Relaxed surfaces of Cr5Te6 (P-31m)

Miller indices refer to the conventional cell with roughly a = 7.0 Å, c = 6.3 Å. A slab's termination, or an adsorbate's site, needn't be the most stable one. Unless it was free, the lattice is the bulk crystal's, which may come from another functional.

A (11-21) slab (20 Cr and 24 Te atoms, net moment 72 μB), relaxed in r2SCAN with the first 22 atoms held:
44
Lattice="9.4654 0 0 1.7062 9.3104 0 0 0 25.2921" pbc="T T F"
Cr 6.879 3.103 10.207
Cr 4.293 6.207 10.207
Te 1.954 1.628 11.463
Te 8.833 4.74 11.473
Te 6.255 7.834 11.473
Cr 4.733 1.315 11.741
Cr 2.146 4.418 11.741
Cr 9.025 7.522 11.741
Te 7.511 0.993 12.008
Te 4.925 4.104 12.018
Te 2.33 7.209 12.008
Cr 9.465 2.629 13.274
Cr 4.293 8.836 13.274
Te 4.54 1.163 14.54
Te 1.962 4.256 14.54
Te 8.833 7.361 14.53
Cr 7.319 0.841 14.808
Cr 4.733 3.944 14.808
Cr 2.146 7.048 14.808
Te 0.632 0.527 15.085
Te 7.503 3.632 15.075
Te 4.925 6.726 15.075
Te 9.155 2.462 7.599
Te 4.072 8.561 7.599
Cr 7.213 0.769 7.951
Cr 2.056 6.956 7.951
Te 6.27 5.225 8.365
Cr 2.11 1.758 8.643
Cr 9.029 4.909 8.74
Cr 6.456 7.996 8.74
Te 4.879 1.519 8.939
Te 2.374 4.526 8.939
Te 9.173 7.644 8.965
Cr 9.448 5.185 16.437
Cr 6.803 8.359 16.437
Te 7.122 0.67 17.582
Te 4.486 3.739 17.552
Te 1.943 6.885 17.582
Cr 0.432 0.36 17.717
Cr 7.158 3.413 17.721
Cr 4.648 6.426 17.721
Te 9.808 3.092 18.246
Te 7.427 6.189 18.152
Te 4.809 9.09 18.246

A (11-22) slab (25 Cr and 30 Te atoms, net moment 90 μB), relaxed in r2SCAN:
55
Lattice="9.4654 0 0 0 12.1197 0 0 0 24.4477" pbc="T T F"
Te 7.987 0 7.193
Te 7.96 4.062 7.152
Te 7.96 8.057 7.152
Cr 0.306 1.977 7.616
Te 2.339 3.926 7.597
Cr 0.455 6.06 7.649
Te 2.339 8.193 7.597
Cr 0.306 10.143 7.616
Te 2.279 0 7.788
Cr 5.122 4.033 7.751
Cr 5.122 8.086 7.751
Te 5.436 1.968 9.51
Te 5.436 10.152 9.51
Te 5.438 6.06 9.561
Cr 2.574 2.019 9.761
Cr 2.574 10.101 9.761
Cr 7.39 0 9.883
Cr 7.371 4.042 9.876
Cr 7.371 8.078 9.876
Te 9.254 2.022 10.312
Te 9.281 6.06 10.312
Te 9.254 10.098 10.312
Te 2.812 0 11.811
Te 2.829 4.021 11.816
Te 2.829 8.098 11.816
Cr 4.733 1.997 12.224
Cr 0 4.037 12.224
Cr 4.733 6.06 12.224
Cr 0 8.082 12.224
Cr 4.733 10.123 12.224
Te 6.653 0 12.636
Te 6.636 4.021 12.631
Te 6.636 8.098 12.631
Te 0.211 2.022 14.136
Te 0.185 6.06 14.136
Te 0.211 10.098 14.136
Cr 2.075 0 14.565
Cr 2.094 4.042 14.572
Cr 2.094 8.078 14.572
Cr 6.891 2.019 14.686
Cr 6.891 10.101 14.686
Te 4.029 1.968 14.938
Te 4.028 6.06 14.887
Te 4.029 10.152 14.938
Te 7.187 0 16.66
Cr 4.343 4.033 16.697
Cr 4.343 8.086 16.697
Cr 9.16 1.977 16.832
Cr 9.01 6.06 16.799
Cr 9.16 10.143 16.832
Te 7.126 3.926 16.85
Te 7.126 8.193 16.85
Te 1.479 0 17.254
Te 1.505 4.062 17.295
Te 1.505 8.057 17.295

A (11-20) slab (15 Cr and 18 Te atoms, net moment 54 μB), relaxed in r2SCAN:
33
Lattice="6.3743 0 0 0 12.1197 0 0 0 23.6246" pbc="T T F"
Te 1.726 3.881 7.135
Te 1.726 8.238 7.135
Te 1.54 0 7.178
Cr 2.947 6.06 8.323
Cr 3.123 1.978 8.43
Cr 0.089 2.081 8.439
Cr 0.089 10.039 8.439
Cr 3.123 10.141 8.43
Te 4.798 0 9.415
Te 4.721 4.052 9.384
Te 4.721 8.067 9.384
Te 1.568 6.06 10.686
Te 1.619 2.023 10.758
Te 1.619 10.097 10.758
Cr 3.187 0 11.812
Cr 0 4.036 11.812
Cr 3.187 4.055 11.812
Cr 0 8.084 11.812
Cr 3.187 8.065 11.812
Te 4.756 2.023 12.867
Te 4.806 6.06 12.939
Te 4.756 10.097 12.867
Te 1.576 0 14.209
Te 1.654 4.052 14.24
Te 1.654 8.067 14.24
Cr 3.251 1.978 15.195
Cr 6.285 2.081 15.186
Cr 6.285 10.039 15.186
Cr 3.251 10.141 15.195
Cr 3.427 6.06 15.302
Te 4.834 0 16.447
Te 4.649 3.881 16.49
Te 4.649 8.238 16.49

A (10-10) slab (20 Cr and 24 Te atoms, net moment 72 μB), relaxed in r2SCAN:
44
Lattice="6.9973 0 0 0 12.7485 0 0 0 26.3997" pbc="T T F"
Te 2.272 1.698 7.26
Te 4.726 4.677 7.26
Cr 0 3.187 7.578
Te 5.766 8.061 9.055
Te 1.231 11.062 9.055
Te 5.76 1.449 9.17
Cr 3.499 3.187 9.176
Te 1.237 4.925 9.17
Cr 3.255 0.097 9.266
Cr 3.743 6.277 9.266
Cr 3.499 9.561 9.5
Cr 6.869 6.408 11.14
Cr 0 9.561 11.135
Cr 0.128 12.715 11.14
Cr 0 3.187 11.152
Te 2.298 7.855 11.176
Te 4.699 11.268 11.176
Te 2.313 1.705 11.277
Te 4.684 4.669 11.277
Cr 3.499 9.561 13.055
Te 5.836 1.64 13.215
Te 1.161 4.734 13.215
Te 5.836 8.014 13.185
Te 1.161 11.108 13.185
Cr 3.499 3.187 13.345
Te 2.313 8.079 15.123
Te 4.684 11.043 15.123
Te 2.298 1.481 15.224
Te 4.699 4.893 15.224
Cr 0 9.561 15.248
Cr 6.869 0.033 15.26
Cr 0 3.187 15.265
Cr 0.128 6.341 15.26
Cr 3.499 3.187 16.899
Cr 3.255 6.471 17.134
Cr 3.743 12.652 17.134
Te 5.76 7.823 17.23
Cr 3.499 9.561 17.224
Te 1.237 11.299 17.23
Te 5.766 1.687 17.345
Te 1.231 4.688 17.345
Cr 0 9.561 18.822
Te 2.272 8.072 19.14
Te 4.726 11.051 19.14
